Relaxed structures: P6/mmm LaCu2(0001) on Fm-3m SrO(100)

5 cells of LaCu2(0001) on 6 of SrO(100), with [1-100] along [011]; the film is strained by +2.0% and −1.8% in the plane and +0.1% along its normal. The learned potential PET-MAD placed the film on the substrate, for up to three pairs of terminations. DFT then relaxed up to 6 Å on each side of the interface, with the rest of the substrate held and the rest of the film rigid, and the same atoms of each slab alone.

The interface (30 Cu, 15 La, 42 O and 42 Sr atoms), relaxed in r2SCAN+rVV10:
129
Lattice="-7.2816 0 0 -3.6408 -10.9224 0 0 0 40.32" pbc="T T F"
O -9.103 -9.106 6.745
O -5.462 -9.106 6.745
Sr -7.282 -7.282 6.674
Sr -3.641 -7.282 6.674
O -5.462 -5.466 6.745
O -1.822 -5.466 6.745
Sr -7.282 -3.641 6.674
Sr -3.641 -3.641 6.674
O -5.462 -1.825 6.745
O -1.821 -1.825 6.745
Sr -3.641 0 6.674
Sr 0 0 6.674
O -7.283 -10.921 9.225
O -3.642 -10.921 9.225
Sr -9.102 -9.1 9.224
Sr -5.461 -9.1 9.224
O -7.283 -7.28 9.225
O -3.642 -7.28 9.225
Sr -5.461 -5.46 9.224
Sr -1.82 -5.46 9.224
O -7.283 -3.639 9.225
O -3.642 -3.639 9.225
Sr -5.461 -1.819 9.224
Sr -1.82 -1.819 9.224
O -9.102 -9.102 11.805
O -5.461 -9.102 11.805
Sr -7.282 -7.282 11.805
Sr -3.641 -7.282 11.805
O -5.461 -5.461 11.805
O -1.82 -5.461 11.805
Sr -7.282 -3.641 11.805
Sr -3.641 -3.641 11.805
O -5.461 -1.82 11.805
O -1.82 -1.82 11.805
Sr -3.641 0 11.805
Sr 0 0 11.805
Sr -9.102 -9.102 14.38
Sr -5.461 -9.102 14.38
O -7.282 -7.282 14.38
O -3.641 -7.282 14.38
Sr -5.461 -5.461 14.38
Sr -1.82 -5.461 14.38
O -7.282 -3.641 14.38
O -3.641 -3.641 14.38
Sr -5.461 -1.82 14.38
Sr -1.82 -1.82 14.38
O -3.641 0 14.38
O 0 0 14.38
O -9.102 -9.102 16.954
O -5.461 -9.102 16.954
Sr -7.282 -7.282 16.954
Sr -3.641 -7.282 16.954
O -5.461 -5.461 16.954
O -1.82 -5.461 16.954
Sr -7.282 -3.641 16.954
Sr -3.641 -3.641 16.954
O -5.461 -1.82 16.954
O -1.82 -1.82 16.954
Sr -3.641 0 16.954
Sr 0 0 16.954
Sr -9.113 -9.127 19.496
Sr -5.449 -9.127 19.495
O -7.282 -7.295 19.479
O -3.639 -7.269 19.48
Sr -9.089 -5.436 19.496
Sr -5.471 -5.437 19.495
O -7.281 -10.921 19.569
O -7.28 -3.638 19.556
O -3.64 -3.642 19.568
Sr -5.466 -1.821 19.565
Sr -1.813 -1.82 19.565
O -7.281 -0.004 19.556
Sr -7.281 -7.369 21.946
Sr -3.639 -7.194 21.948
O -9.142 -9.06 22.004
O -5.418 -9.057 22
O -9.058 -5.504 22.004
O -5.501 -5.508 22
O -5.47 -1.818 22.09
O -1.808 -1.823 22.091
Sr -7.283 -10.907 22.174
Sr -3.642 -10.869 22.188
Sr -7.277 -3.696 22.188
Sr -3.635 -3.657 22.172
Cu -9.408 -8.595 24.041
Cu -5.143 -8.603 24.034
Cu -8.786 -5.972 24.043
Cu -5.782 -5.965 24.036
Cu -5.632 -1.811 24.13
Cu -1.645 -1.831 24.131
Cu -6.089 -10.572 25.023
Cu -4.825 -3.994 25.011
Cu -8.478 -10.556 25.058
Cu -2.436 -4.011 25.059
La -7.265 -8.027 26.153
La -3.652 -6.538 26.153
La -3.658 -10.637 26.346
La -7.253 -3.927 26.346
La -3.64 -1.824 26.503
Cu -8.509 -10.485 28.087
Cu -6.059 -10.507 28.133
Cu -4.857 -4.059 28.143
Cu -2.406 -4.082 28.086
Cu -9.693 -8.365 28.264
Cu -4.88 -8.378 28.268
Cu -8.505 -6.202 28.264
Cu -6.037 -6.188 28.268
Cu -6.043 -1.818 28.329
Cu -1.233 -1.826 28.327
La -3.638 -10.56 30.146
La -7.279 -8.376 30.146
La -3.638 -6.191 30.146
La -7.279 -4.007 30.146
La -3.638 -1.822 30.146
Cu -8.493 -10.556 32.104
Cu -6.046 -10.556 32.105
Cu -9.687 -8.371 32.105
Cu -4.852 -8.372 32.104
Cu -8.493 -6.187 32.104
Cu -6.046 -6.187 32.105
Cu -4.852 -4.003 32.104
Cu -2.406 -4.002 32.105
Cu -6.047 -1.818 32.105
Cu -1.211 -1.818 32.104
La -3.63 -10.558 33.739
La -7.27 -8.373 33.739
La -3.63 -6.189 33.739
La -7.27 -4.004 33.739
La -3.63 -1.82 33.739

The strained slab of P6/mmm LaCu2(0001) alone (30 Cu and 15 La atoms), relaxed in r2SCAN+rVV10:
45
Lattice="-7.2816 0 0 -3.6408 -10.9224 0 0 0 22.4" pbc="T T F"
Cu -6.054 -10.55 6.617
Cu -8.508 -10.55 6.62
Cu -9.695 -8.367 6.618
Cu -4.868 -8.366 6.617
Cu -8.508 -6.182 6.623
Cu -6.055 -6.183 6.615
Cu -4.868 -3.996 6.618
Cu -2.413 -3.998 6.618
Cu -6.053 -1.812 6.615
Cu -1.226 -1.813 6.618
La -3.64 -10.556 8.379
La -7.28 -8.372 8.379
La -3.642 -6.188 8.379
La -7.278 -4.001 8.38
La -3.64 -1.817 8.377
Cu -8.506 -10.555 10.309
Cu -6.053 -10.555 10.309
Cu -9.695 -8.371 10.307
Cu -4.865 -8.371 10.31
Cu -8.504 -6.186 10.307
Cu -6.052 -6.186 10.308
Cu -4.864 -4.002 10.31
Cu -2.411 -4 10.307
Cu -6.051 -1.818 10.305
Cu -1.227 -1.816 10.311
La -3.639 -10.562 12.192
La -7.28 -8.377 12.192
La -3.639 -6.193 12.192
La -7.28 -4.008 12.192
La -3.639 -1.824 12.192
Cu -8.494 -10.558 14.15
Cu -4.853 -8.373 14.15
Cu -8.494 -6.189 14.15
Cu -4.853 -4.004 14.15
Cu -1.212 -1.82 14.15
Cu -6.048 -10.557 14.151
Cu -9.688 -8.373 14.151
Cu -6.048 -6.188 14.151
Cu -2.407 -4.004 14.151
Cu -6.048 -1.819 14.151
La -3.631 -10.559 15.785
La -7.271 -8.374 15.785
La -3.631 -6.19 15.785
La -7.271 -4.006 15.785
La -3.631 -1.821 15.785

The interface (30 Cu, 15 La, 42 O and 42 Sr atoms), relaxed in r2SCAN+rVV10:
129
Lattice="-7.2816 0 0 -3.6408 -10.9224 0 0 0 40.32" pbc="T T F"
Sr -7.282 -7.282 6.522
Sr -3.641 -7.282 6.522
Sr -7.282 -3.641 6.522
Sr -3.641 -3.641 6.522
Sr -3.641 0 6.522
Sr 0 0 6.522
O -9.103 -9.106 6.593
O -5.462 -9.106 6.593
O -5.462 -5.466 6.593
O -1.822 -5.466 6.593
O -5.462 -1.825 6.593
O -1.821 -1.825 6.593
O -7.283 -10.921 9.073
O -3.642 -10.921 9.073
Sr -9.102 -9.1 9.072
Sr -5.461 -9.1 9.072
O -7.283 -7.28 9.073
O -3.642 -7.28 9.073
Sr -5.461 -5.46 9.072
Sr -1.82 -5.46 9.072
O -7.283 -3.639 9.073
O -3.642 -3.639 9.073
Sr -5.461 -1.819 9.072
Sr -1.82 -1.819 9.072
O -9.102 -9.102 11.654
O -5.461 -9.102 11.654
Sr -7.282 -7.282 11.654
Sr -3.641 -7.282 11.654
O -5.461 -5.461 11.654
O -1.82 -5.461 11.654
Sr -7.282 -3.641 11.654
Sr -3.641 -3.641 11.654
O -5.461 -1.82 11.654
O -1.82 -1.82 11.654
Sr -3.641 0 11.654
Sr 0 0 11.654
Sr -9.102 -9.102 14.228
Sr -5.461 -9.102 14.228
O -7.282 -7.282 14.228
O -3.641 -7.282 14.228
Sr -5.461 -5.461 14.228
Sr -1.82 -5.461 14.228
O -7.282 -3.641 14.228
O -3.641 -3.641 14.228
Sr -5.461 -1.82 14.228
Sr -1.82 -1.82 14.228
O -3.641 0 14.228
O 0 0 14.228
O -9.102 -9.102 16.802
O -5.461 -9.102 16.802
Sr -7.282 -7.282 16.802
Sr -3.641 -7.282 16.802
O -5.461 -5.461 16.802
O -1.82 -5.461 16.802
Sr -7.282 -3.641 16.802
Sr -3.641 -3.641 16.802
O -5.461 -1.82 16.802
O -1.82 -1.82 16.802
Sr -3.641 0 16.802
Sr 0 0 16.802
Sr -5.46 -1.822 19.315
Sr -1.819 -1.822 19.338
O -7.252 -10.912 19.377
O -3.668 -10.912 19.371
Sr -9.1 -9.113 19.383
Sr -5.461 -9.093 19.373
O -7.28 -7.283 19.419
O -3.64 -7.283 19.413
Sr -9.099 -5.473 19.375
Sr -5.46 -5.453 19.384
O -7.307 -3.655 19.378
O -3.611 -3.655 19.373
O -5.459 -1.821 21.702
Sr -3.638 -7.285 21.936
Sr -7.278 -3.602 21.896
Sr -3.638 -3.594 21.882
Sr -7.28 -0.049 21.88
Sr -3.639 -0.042 21.893
O -9.105 -9.214 21.973
O -5.459 -9.037 22.011
Sr -7.279 -7.286 21.951
O -9.098 -5.534 22.01
O -5.453 -5.354 21.98
O -1.818 -1.824 21.989
La -9.126 -10.11 24.642
La -5.428 -4.49 24.636
La -5.442 -8.66 24.684
La -9.11 -5.931 24.682
La -1.816 -1.83 24.659
Cu -6.638 -1.85 26.196
Cu -4.274 -1.826 26.196
Cu -7.824 -3.987 26.347
Cu -6.727 -10.609 26.352
Cu -4.193 -10.62 26.358
Cu -7.867 -8.34 26.446
Cu -6.685 -6.26 26.441
Cu -3.076 -3.976 26.353
Cu -3.044 -8.345 26.462
Cu -4.224 -6.255 26.456
La -9.104 -10.597 28.326
La -5.447 -4.008 28.322
La -1.815 -1.841 28.301
La -5.458 -8.429 28.361
La -9.092 -6.171 28.36
Cu -6.678 -10.577 30.259
Cu -4.225 -10.577 30.259
Cu -7.865 -8.392 30.259
Cu -3.037 -8.392 30.259
Cu -6.678 -6.208 30.259
Cu -4.225 -6.208 30.259
Cu -7.865 -4.023 30.259
Cu -3.037 -4.023 30.259
Cu -6.678 -1.839 30.259
Cu -4.225 -1.839 30.259
La -9.086 -10.575 32.183
La -5.445 -8.39 32.183
La -9.086 -6.205 32.183
La -5.445 -4.021 32.183
La -1.805 -1.837 32.183
Cu -6.673 -10.571 33.939
Cu -4.218 -10.571 33.941
Cu -7.859 -8.387 33.941
Cu -3.032 -8.386 33.939
Cu -6.673 -6.202 33.939
Cu -4.218 -6.202 33.941
Cu -7.859 -4.018 33.941
Cu -3.032 -4.017 33.939
Cu -6.673 -1.833 33.939
Cu -4.218 -1.833 33.941

The strained slab of P6/mmm LaCu2(0001) alone (30 Cu and 15 La atoms), relaxed in r2SCAN+rVV10:
45
Lattice="-7.2816 0 0 -3.6408 -10.9224 0 0 0 22.4" pbc="T T F"
La -9.092 -10.582 6.545
La -5.452 -8.397 6.545
La -9.092 -6.213 6.545
La -5.452 -4.028 6.545
La -1.811 -1.844 6.545
Cu -6.674 -10.586 8.222
Cu -4.227 -10.576 8.222
Cu -7.868 -8.391 8.222
Cu -3.034 -8.402 8.222
Cu -6.674 -6.217 8.222
Cu -4.227 -6.207 8.222
Cu -7.868 -4.022 8.222
Cu -3.034 -4.033 8.222
Cu -6.674 -1.848 8.222
Cu -4.227 -1.838 8.222
La -9.093 -10.582 10.192
La -5.452 -8.397 10.192
La -9.093 -6.213 10.192
La -5.452 -4.028 10.192
La -1.811 -1.844 10.192
Cu -6.676 -10.577 12.098
Cu -4.223 -10.577 12.098
Cu -7.863 -8.393 12.098
Cu -3.035 -8.393 12.098
Cu -6.676 -6.208 12.098
Cu -4.223 -6.208 12.098
Cu -7.863 -4.024 12.098
Cu -3.035 -4.024 12.098
Cu -6.676 -1.839 12.098
Cu -4.223 -1.839 12.098
La -9.084 -10.575 14.021
La -5.443 -8.39 14.021
La -9.084 -6.206 14.021
La -5.443 -4.021 14.021
La -1.802 -1.837 14.021
Cu -6.671 -10.571 15.778
Cu -4.216 -10.572 15.78
Cu -7.856 -8.387 15.78
Cu -3.03 -8.387 15.778
Cu -6.671 -6.202 15.778
Cu -4.216 -6.203 15.78
Cu -7.856 -4.018 15.78
Cu -3.03 -4.018 15.778
Cu -6.671 -1.833 15.778
Cu -4.216 -1.834 15.78
